Relaxed structures: amorphous Ge0.9Si0.1O1.22N0.52 on GaN

The learned potential PET-MAD made the insulator by melting and quenching. DFT then relaxed each cell, the stacks only partly.

A periodic stack with two interfaces, and hydrogen caps where the channel is cut (Ga120Ge41H18N146O62Si5), relaxed in r2SCAN:
392
Lattice="9.5674 5.5237 0 -9.5674 5.5237 0 0 0 48.9936" pbc="T T T"
Ga -1.484 2.648 0.039
Ga 0.022 5.491 0.042
Ga 3.205 5.515 0.006
Ga -0.026 0.147 0.077
Ga 1.662 2.783 0.074
Ga -1.621 8.269 0.066
Ga 1.576 8.286 0.092
N -7.965 4.659 0.532
N 6.378 7.353 0.499
N -1.548 4.519 0.642
N -4.724 4.566 0.645
N 4.839 4.616 0.57
N 7.997 4.626 0.635
N -3.193 7.306 0.63
N -6.309 7.368 0.632
N 1.64 4.619 0.716
N -0.011 7.354 0.671
N 3.188 7.373 0.653
N 0.109 1.903 0.817
Ga 4.796 4.604 2.544
Ga 6.37 7.361 2.529
Ga -7.97 4.62 2.565
Ga -4.769 4.594 2.574
Ga -1.591 4.591 2.585
Ga 1.601 4.605 2.619
Ga 7.967 4.61 2.585
Ga -6.364 7.369 2.577
Ga -3.2 7.351 2.575
Ga -0.005 7.36 2.61
Ga 3.196 7.362 2.593
Ga 0.013 1.856 2.687
N 0 0 3.237
N -4.784 2.762 3.237
N -1.595 2.762 3.237
N 1.595 2.762 3.237
N 4.784 2.762 3.237
N -6.378 5.524 3.237
N -3.189 5.524 3.237
N 0 5.524 3.237
N 3.189 5.524 3.237
N 6.378 5.524 3.237
N -1.595 8.286 3.237
N 1.595 8.286 3.237
Ga 0 0 5.194
Ga -4.784 2.762 5.194
Ga -1.595 2.762 5.194
Ga 1.595 2.762 5.194
Ga 4.784 2.762 5.194
Ga -6.378 5.524 5.194
Ga -3.189 5.524 5.194
Ga 0 5.524 5.194
Ga 3.189 5.524 5.194
Ga 6.378 5.524 5.194
Ga -1.595 8.286 5.194
Ga 1.595 8.286 5.194
N -3.189 1.841 5.835
N 0 1.841 5.835
N 3.189 1.841 5.835
N -7.973 4.603 5.835
N -4.784 4.603 5.835
N -1.595 4.603 5.835
N 1.595 4.603 5.835
N 4.784 4.603 5.835
N 7.973 4.603 5.835
N -3.189 7.365 5.835
N 0 7.365 5.835
N 3.189 7.365 5.835
Ga -3.189 1.841 7.792
Ga 0 1.841 7.792
Ga 3.189 1.841 7.792
Ga -7.973 4.603 7.792
Ga -4.784 4.603 7.792
Ga -1.595 4.603 7.792
Ga 1.595 4.603 7.792
Ga 4.784 4.603 7.792
Ga 7.973 4.603 7.792
Ga -3.189 7.365 7.792
Ga 0 7.365 7.792
Ga 3.189 7.365 7.792
N 0 0 8.432
N -4.784 2.762 8.432
N -1.595 2.762 8.432
N 1.595 2.762 8.432
N 4.784 2.762 8.432
N -6.378 5.524 8.432
N -3.189 5.524 8.432
N 0 5.524 8.432
N 3.189 5.524 8.432
N 6.378 5.524 8.432
N -1.595 8.286 8.432
N 1.595 8.286 8.432
Ga 0 0 10.389
Ga -4.784 2.762 10.389
Ga -1.595 2.762 10.389
Ga 1.595 2.762 10.389
Ga 4.784 2.762 10.389
Ga -6.378 5.524 10.389
Ga -3.189 5.524 10.389
Ga 0 5.524 10.389
Ga 3.189 5.524 10.389
Ga 6.378 5.524 10.389
Ga -1.595 8.286 10.389
Ga 1.595 8.286 10.389
N -3.189 1.841 11.029
N 0 1.841 11.029
N 3.189 1.841 11.029
N -7.973 4.603 11.029
N -4.784 4.603 11.029
N -1.595 4.603 11.029
N 1.595 4.603 11.029
N 4.784 4.603 11.029
N 7.973 4.603 11.029
N -3.189 7.365 11.029
N 0 7.365 11.029
N 3.189 7.365 11.029
H -3.189 1.841 12.049
H 0 1.841 12.049
H 3.189 1.841 12.049
H -7.973 4.603 12.049
H -1.595 4.603 12.049
H 4.784 4.603 12.049
H -3.189 7.365 12.049
H 0 7.365 12.049
H 3.189 7.365 12.049
H -3.189 1.841 16.009
H 0 1.841 16.009
H 3.189 1.841 16.009
H -7.973 4.603 16.009
H -1.595 4.603 16.009
H 4.784 4.603 16.009
H -3.189 7.365 16.009
H 0 7.365 16.009
H 3.189 7.365 16.009
N -3.189 1.841 17.029
N 0 1.841 17.029
N 3.189 1.841 17.029
N -7.973 4.603 17.029
N -4.784 4.603 17.029
N -1.595 4.603 17.029
N 1.595 4.603 17.029
N 4.784 4.603 17.029
N 7.973 4.603 17.029
N -3.189 7.365 17.029
N 0 7.365 17.029
N 3.189 7.365 17.029
Ga 0 0 17.669
Ga -4.784 2.762 17.669
Ga -1.595 2.762 17.669
Ga 1.595 2.762 17.669
Ga 4.784 2.762 17.669
Ga -6.378 5.524 17.669
Ga -3.189 5.524 17.669
Ga 0 5.524 17.669
Ga 3.189 5.524 17.669
Ga 6.378 5.524 17.669
Ga -1.595 8.286 17.669
Ga 1.595 8.286 17.669
N 0 0 19.626
N -4.784 2.762 19.626
N -1.595 2.762 19.626
N 1.595 2.762 19.626
N 4.784 2.762 19.626
N -6.378 5.524 19.626
N -3.189 5.524 19.626
N 0 5.524 19.626
N 3.189 5.524 19.626
N 6.378 5.524 19.626
N -1.595 8.286 19.626
N 1.595 8.286 19.626
Ga -3.189 1.841 20.266
Ga 0 1.841 20.266
Ga 3.189 1.841 20.266
Ga -7.973 4.603 20.266
Ga -4.784 4.603 20.266
Ga -1.595 4.603 20.266
Ga 1.595 4.603 20.266
Ga 4.784 4.603 20.266
Ga 7.973 4.603 20.266
Ga -3.189 7.365 20.266
Ga 0 7.365 20.266
Ga 3.189 7.365 20.266
N -3.189 1.841 22.223
N 0 1.841 22.223
N 3.189 1.841 22.223
N -7.973 4.603 22.223
N -4.784 4.603 22.223
N -1.595 4.603 22.223
N 1.595 4.603 22.223
N 4.784 4.603 22.223
N 7.973 4.603 22.223
N -3.189 7.365 22.223
N 0 7.365 22.223
N 3.189 7.365 22.223
Ga 0 0 22.863
Ga -4.784 2.762 22.863
Ga -1.595 2.762 22.863
Ga 1.595 2.762 22.863
Ga 4.784 2.762 22.863
Ga -6.378 5.524 22.863
Ga -3.189 5.524 22.863
Ga 0 5.524 22.863
Ga 3.189 5.524 22.863
Ga 6.378 5.524 22.863
Ga -1.595 8.286 22.863
Ga 1.595 8.286 22.863
N 0 0 24.82
N -4.784 2.762 24.82
N -1.595 2.762 24.82
N 1.595 2.762 24.82
N 4.784 2.762 24.82
N -6.378 5.524 24.82
N -3.189 5.524 24.82
N 0 5.524 24.82
N 3.189 5.524 24.82
N 6.378 5.524 24.82
N -1.595 8.286 24.82
N 1.595 8.286 24.82
Ga -1.599 4.601 25.448
Ga -6.377 7.364 25.44
Ga -0.011 7.367 25.446
Ga 1.581 10.129 25.442
Ga -0.005 1.848 25.451
Ga -4.782 4.596 25.464
Ga 1.602 4.608 25.468
Ga 4.792 4.598 25.517
Ga 7.961 4.618 25.496
Ga -3.199 7.372 25.469
Ga 3.188 7.354 25.48
Ga 6.368 7.367 25.48
N -0.041 1.88 27.381
N -4.794 4.593 27.424
N -1.626 4.618 27.387
N 1.593 4.62 27.416
N -6.415 7.332 27.353
N 3.136 7.328 27.445
N -3.233 7.38 27.427
N -0.063 7.373 27.396
N 6.311 7.398 27.423
N 1.528 10.109 27.381
N 4.794 4.571 27.498
N 7.924 4.658 27.462
Ga -1.64 2.77 28.031
Ga 1.572 2.767 27.995
Ga -6.419 5.491 27.985
Ga -3.217 5.538 27.997
Ga -0.011 5.526 27.996
Ga 1.525 8.264 27.957
Ga -0.022 0.058 28.055
Ga 3.184 5.48 28.15
Ga -4.875 8.224 28.12
Ga -1.647 8.325 28.05
Ga 4.71 8.283 28.131
Ga 6.339 5.597 28.192
O -0.313 0.339 29.837
O 1.793 2.654 29.783
O -0.117 5.492 29.834
N -1.812 3.018 29.917
N -6.689 5.37 29.854
O -2.945 5.672 29.949
O 1.32 8.377 29.91
O 4.192 8.391 29.914
O 3.315 5.204 29.966
N 6.04 6.176 30.045
N -4.955 7.622 29.991
N -1.759 8.276 29.956
Ge -1.486 4.671 30.457
Ge -6.71 7.049 30.547
Ge 2.846 9.262 30.601
Ge -3.26 7.412 30.661
Ge -0.237 8.449 30.911
Ge -2.485 1.759 31.009
Ge 4.692 5.396 30.974
Ge 0.221 0.464 31.494
O 5.622 3.981 31.561
O 0.302 9.789 31.919
O 1.776 1.193 31.976
O -1.518 4.845 32.234
O -0.065 7.228 32.18
N -1.297 1.156 32.269
O -3.412 2.735 32.389
N 2.949 9.03 32.398
O 4.135 6.086 32.504
N -2.979 7.252 32.495
Ge -3.371 8.922 33.098
Ge -4.983 3.363 33.187
Ge -1.391 6.656 33.173
Ge -2.353 3.953 33.626
O -1.96 9.779 33.667
O -3.977 4.649 33.836
O 1.576 6.434 33.946
Ge 2.084 8.151 33.854
Ge 7.764 6.447 34.038
O 4.788 3.608 34.069
Ge 4.398 6.244 34.242
O -1.484 5.376 34.492
O 6.085 6.113 34.6
N 3.822 7.933 34.581
N -1.648 2.676 34.677
O -1.26 7.657 34.741
O 1.012 9.139 34.788
O 8.993 5.723 35.044
Ge -0.727 9.456 35.049
O 0.89 3.942 35.221
O 3.406 5.168 35.431
Ge 1.449 5.575 35.481
Si 4.183 3.584 35.558
N 3.175 2.309 35.818
Ge -0.505 3.181 35.987
Ge -1.293 6.309 36.111
O -2.994 6.495 36.599
O 5.332 3.683 36.696
N 0.446 6.449 36.699
O -1.296 9.218 36.748
O -1.352 4.481 36.979
O 0.001 2.056 37.214
Ge 3.106 2.199 37.52
Ge 6.784 4.015 37.658
O 6.565 5.733 37.851
Ge -3.698 6.646 38.235
O -3.012 2.963 38.382
N -5.524 6.543 38.522
N 2.17 3.351 38.568
Ge -1.898 4.263 38.736
Ge 0.505 2.44 38.877
N -2.845 8.157 38.872
Ge 0.8 8.367 39.003
Ge 6.639 6.928 39.15
N -2.769 5.642 39.477
O 1.299 1.008 39.575
O -1.143 1.269 39.576
O -0.435 3.788 39.567
O 4.453 4.429 39.841
O -0.282 6.804 39.975
Si 2.974 3.783 40.051
Ge -6.551 6.365 40.169
Ge -2.083 7.222 40.321
N 0.292 9.596 40.353
O 7.145 4.584 40.474
N 5.633 6.733 40.61
O 1.994 4.863 40.737
Ge 8.712 5.403 40.657
Si 5.596 5.059 40.846
O 2.014 7.701 40.751
O 3.198 2.435 40.952
N -6.362 4.919 41.142
Ge 1.029 6.235 41.103
Ge 1.79 9.44 41.46
N -2.289 7.464 42.079
O 5.376 4.401 42.326
O 8.639 5.983 42.297
O -0.283 3.244 42.825
N 0.532 6.09 42.805
Ge -3.092 8.712 42.976
N 1.178 9.151 43.151
Ge -0.381 1.631 43.476
Ge -0.104 4.68 43.849
Ge 1.144 7.463 43.833
O 1.227 1.023 43.892
Ge -8.284 4.909 44.498
O -2.957 9.293 44.609
O -1.613 4.764 44.7
O 2.643 7.11 44.689
O -1.492 1.513 44.831
O 1.268 4.334 44.864
O -0.147 7.385 44.998
O -6.802 4.396 45.211
O -4.216 4.489 45.2
O -3.189 6.832 45.156
Si -2.862 5.304 45.592
N -0.056 10.222 45.754
Ge -3.164 8.3 46.123
Si -5.506 4.408 46.178
Ge 8.173 5.923 46.194
Ge -0.173 8.492 46.333
Ge 2.933 7.233 46.411
Ge 1.528 4.481 46.586
O 6.665 5.376 46.919
N 4.148 8.407 47.028
O 4.984 2.938 47.078
N 2.929 5.582 47.105
O -2.705 5.127 47.187
O 0.124 5.316 47.228
O -5.71 5.606 47.232
O 1.384 8.11 47.181
N -1.686 8.241 47.19
O 1.725 2.899 47.253
O -0.771 1.268 47.613
Ga 6.431 5.499 48.8
Ga -3.122 5.456 48.934
Ga -4.744 8.278 48.896
Ga 4.743 8.3 48.877
Ga -6.274 5.548 48.963
